Relaxed structures: Fm-3m NdS(100) on Fm-3m BaSe(100)

5 cells of NdS(100) on 4 of BaSe(100), with [031] along [011]; the film is strained by +3.1% and +3.1% in the plane and −0.7% along its normal. The learned potential PET-MAD placed the film on the substrate, for up to three pairs of terminations. DFT then relaxed up to 6 Å on each side of the interface, with the rest of the substrate held and the rest of the film rigid, and the same atoms of each slab alone.

The interface (24 Ba, 25 Nd, 25 S and 24 Se atoms), relaxed in r2SCAN+rVV10:
98
Lattice="9.3468 0 0 0 9.3468 0 0 0 44.8" pbc="T T F"
Se 0.002 0.005 6.61
Se 4.675 0.005 6.61
Ba 2.339 2.341 6.633
Ba 7.012 2.341 6.633
Se 0.002 4.679 6.61
Se 4.675 4.679 6.61
Ba 2.339 7.014 6.633
Ba 7.012 7.014 6.633
Ba 0.003 0.005 9.863
Ba 4.677 0.005 9.863
Se 2.338 2.343 9.868
Se 7.012 2.343 9.868
Ba 0.003 4.679 9.863
Ba 4.677 4.679 9.863
Se 2.338 7.017 9.868
Se 7.012 7.017 9.868
Se 0 0 13.183
Se 4.673 0 13.183
Ba 2.337 2.337 13.183
Ba 7.01 2.337 13.183
Se 0 4.673 13.183
Se 4.673 4.673 13.183
Ba 2.337 7.01 13.183
Ba 7.01 7.01 13.183
Ba 0 0 16.488
Ba 4.673 0 16.488
Se 2.337 2.337 16.488
Se 7.01 2.337 16.488
Ba 0 4.673 16.488
Ba 4.673 4.673 16.488
Se 2.337 7.01 16.488
Se 7.01 7.01 16.488
Se 0.014 0.018 19.805
Se 4.662 0.017 19.776
Ba 2.341 2.333 19.809
Ba 6.991 2.337 19.818
Se 0.004 4.664 19.824
Se 4.659 4.678 19.813
Ba 2.348 7.021 19.818
Ba 7.007 7.03 19.78
Ba 9.277 4.598 23.027
Se 7.078 7.123 22.983
Ba 4.721 0.072 23.063
Ba 4.615 4.751 23.086
Ba 0.084 9.282 23.076
Se 2.286 2.292 23.177
Se 6.888 2.436 23.158
Se 2.426 7.021 23.174
S 4.8 0.709 26.236
Nd 2.083 1.815 26.299
S 8.69 2.707 26.301
S 3.048 4.534 26.265
S 0.989 8.387 26.273
S 6.64 6.305 26.385
Nd 3.729 7.319 26.422
Nd 5.928 3.434 26.456
Nd 7.537 9.099 26.514
Nd 0.18 5.585 26.595
Nd 4.839 0.78 29.151
S 2.034 1.74 29.184
Nd 8.573 2.669 29.178
S 5.762 3.587 29.241
Nd 2.979 4.55 29.164
Nd 6.684 6.379 29.214
S 3.886 7.345 29.228
Nd 1.068 8.281 29.167
S 0.155 5.463 29.296
S 7.63 9.2 29.259
S 4.828 0.798 32.064
Nd 2.024 1.733 32.064
S 8.567 2.667 32.064
Nd 5.763 3.602 32.064
S 2.959 4.537 32.064
Nd 0.155 5.471 32.064
S 6.698 6.406 32.064
Nd 3.894 7.341 32.064
S 1.089 8.275 32.064
Nd 7.632 9.21 32.064
Nd 4.832 0.802 35.001
S 2.024 1.738 34.977
Nd 8.57 2.672 35.001
S 5.762 3.607 34.977
Nd 2.962 4.541 35.001
S 0.154 5.476 34.977
Nd 6.701 6.41 35.001
S 3.893 7.346 34.977
Nd 1.093 8.28 35.001
S 7.632 9.215 34.977
Nd 2.025 1.735 37.777
Nd 5.763 3.604 37.777
Nd 0.155 5.473 37.777
Nd 3.894 7.343 37.777
Nd 7.633 9.212 37.777
S 4.83 0.801 38.023
S 8.569 2.671 38.023
S 2.96 4.54 38.023
S 6.699 6.409 38.023
S 1.091 8.279 38.023

The strained slab of Fm-3m NdS(100) alone (25 Nd and 25 S atoms), relaxed in r2SCAN+rVV10:
50
Lattice="9.3468 0 0 0 9.3468 0 0 0 25.6" pbc="T T F"
S 4.826 0.811 6.971
S 8.565 2.681 6.971
S 2.957 4.55 6.971
S 6.695 6.42 6.971
S 1.087 8.289 6.971
Nd 2.022 1.746 7.267
Nd 5.761 3.616 7.267
Nd 0.153 5.485 7.267
Nd 3.891 7.354 7.267
Nd 7.63 9.224 7.267
Nd 4.827 0.811 9.906
Nd 8.565 2.68 9.906
Nd 2.957 4.55 9.906
Nd 6.696 6.419 9.906
Nd 1.087 8.288 9.906
S 2.022 1.745 9.995
S 5.761 3.615 9.995
S 0.153 5.484 9.995
S 3.892 7.354 9.995
S 7.63 9.223 9.995
S 4.827 0.809 12.801
Nd 2.023 1.744 12.801
S 8.566 2.679 12.801
Nd 5.762 3.613 12.801
S 2.958 4.548 12.801
Nd 0.153 5.482 12.801
S 6.696 6.417 12.801
Nd 3.892 7.352 12.801
S 1.088 8.287 12.801
Nd 7.631 9.221 12.801
Nd 4.83 0.813 15.737
S 2.022 1.749 15.713
Nd 8.569 2.683 15.737
S 5.761 3.618 15.713
Nd 2.961 4.552 15.737
S 0.153 5.487 15.713
Nd 6.7 6.421 15.737
S 3.892 7.357 15.713
Nd 1.092 8.291 15.737
S 7.63 9.226 15.713
Nd 2.023 1.746 18.514
Nd 5.762 3.615 18.514
Nd 0.154 5.484 18.514
Nd 3.893 7.354 18.514
Nd 7.632 9.223 18.514
S 4.829 0.812 18.759
S 8.567 2.682 18.759
S 2.959 4.551 18.759
S 6.698 6.42 18.759
S 1.09 8.29 18.759
